Relaxed surfaces of NiZnAl4 (I4/mcm)

Miller indices refer to the conventional cell with roughly a = 6.2 Å, c = 9.7 Å. A slab's termination, or an adsorbate's site, needn't be the most stable one. Unless it was free, the lattice is the bulk crystal's, which may come from another functional.

A (110) slab (24 Al, 6 Ni and 6 Zn atoms), relaxed in r2SCAN with the first 12 atoms held:
36
Lattice="6.5106 0 0 -0.8465 6.4553 0 0 0 25.5059" pbc="T T F"
Al 5.984 1.515 11.284
Al 3.359 1.713 11.284
Al 1.262 3.553 11.284
Al 0.724 6.13 11.284
Al 5.297 3.921 12.64
Al 3.199 5.762 12.64
Zn 0 0 13.431
Ni 4.671 1.614 13.431
Zn 2.832 3.228 13.431
Ni 0.993 4.841 13.431
Al 2.465 0.694 14.222
Al 0.367 2.534 14.222
Al 4.977 0.307 7.005
Al 4.366 2.92 7.005
Al 2.328 4.708 7.005
Al -0.342 4.975 7.005
Al 2.479 0.681 8.168
Al 0.353 2.546 8.168
Zn 0.017 0.019 9.154
Ni 4.671 1.614 9.164
Zn 2.816 3.209 9.154
Ni 0.993 4.841 9.164
Al 5.311 3.909 9.875
Al 3.185 5.774 9.875
Al 4.962 0.325 15.558
Al 4.381 2.903 15.558
Al 2.308 4.721 15.558
Al -0.323 4.962 15.558
Al 2.418 0.735 16.998
Al 0.414 2.493 16.998
Ni 4.671 1.614 17.597
Ni 0.993 4.841 17.597
Zn 0.03 0.034 17.848
Zn 2.802 3.193 17.848
Al 5.264 3.95 18.207
Al 3.232 5.733 18.207

A (211) slab (64 Al, 16 Ni and 16 Zn atoms), relaxed in r2SCAN:
96
Lattice="6.5106 0 0 2.5395 21.1848 0 0 0 24.4475" pbc="T T F"
Zn 3.297 2.987 7.41
Al 0.813 3.446 7.711
Al 2.798 9.576 7.728
Al 7.567 19.894 7.718
Ni 5.204 4.563 7.865
Al 4.698 6.965 7.938
Ni 3.569 15.12 7.919
Al 5.561 13.768 7.955
Zn 7.116 6.103 8.078
Al 2.951 17.429 8.073
Zn 5.484 16.499 8.175
Al 0.507 0.454 8.251
Al 3.189 0.586 8.27
Al 4.903 11.118 8.308
Al 7.441 11.567 8.332
Al 6.851 8.736 8.515
Al 2.973 5.134 8.645
Al 5.089 19.105 8.639
Al 7.847 15.468 8.721
Ni 2.52 7.495 8.907
Al 5.246 2.372 8.98
Al 3.088 13.052 9.012
Ni 7.262 17.929 9.062
Zn 4.424 8.893 9.704
Zn 2.595 19.403 9.764
Al 5.764 4.757 10.128
Al 1.277 2.278 10.246
Al 3.849 15.302 10.24
Ni 4.419 20.939 10.241
Ni 6.276 10.369 10.31
Al 5.693 12.778 10.497
Al 1.93 9.198 10.602
Al 6.629 19.778 10.69
Al 1.316 6.426 10.812
Zn 3.692 1.238 10.858
Al 3.933 6.651 10.925
Zn 1.666 11.819 10.91
Al 5.933 16.978 10.907
Al 8.564 17.143 11.028
Al 3.313 3.875 11.179
Al 7.825 14.429 11.24
Al 6.2 0.358 11.269
Al 4.097 10.86 11.431
Ni 5.522 2.715 11.498
Ni 3.515 13.255 11.611
Al 6.062 8.281 11.687
Al 4.151 18.838 11.742
Zn 0.851 4.174 12.148
Zn 5.367 14.739 12.3
Al 2.068 0.075 12.706
Ni 2.703 5.658 12.836
Al 6.667 10.633 12.76
Ni 7.206 16.198 12.95
Al 2.121 8.053 13.016
Al 4.903 4.484 13.207
Al 6.528 18.556 13.178
Al 2.905 15.038 13.268
Al 4.164 1.77 13.419
Al 0.285 1.935 13.541
Zn 4.552 7.095 13.537
Al 2.285 12.262 13.522
Al 4.902 12.487 13.636
Zn 2.526 17.676 13.59
Al 4.288 9.715 13.845
Al 8.64 20.32 13.758
Al 7.035 6.136 13.951
Ni 6.453 8.544 14.138
Al 2.369 3.611 14.207
Al 4.941 16.635 14.202
Ni 4.339 19.159 14.207
Al 6.965 14.156 14.319
Zn 1.794 10.02 14.743
Zn 6.163 20.695 14.684
Ni 5.466 0.984 15.386
Al 3.13 5.861 15.436
Ni 3.698 11.418 15.541
Al 7.483 16.541 15.467
Al 4.882 3.445 15.727
Al 3.246 13.779 15.803
Al 3.669 20.993 15.809
Al 5.878 10.177 15.932
Al 5.288 7.347 16.116
Al 1.315 7.795 16.139
Al 3.029 18.327 16.177
Al 5.711 18.46 16.197
Zn 0.734 2.415 16.272
Al 3.267 1.484 16.374
Zn 5.613 12.81 16.37
Ni 2.649 3.793 16.529
Al 0.657 5.145 16.493
Al 1.52 11.949 16.509
Ni 7.525 14.35 16.582
Al 3.42 9.337 16.72
Al 5.405 15.467 16.736
Al 7.701 20.204 16.73
Zn 2.921 15.926 17.038
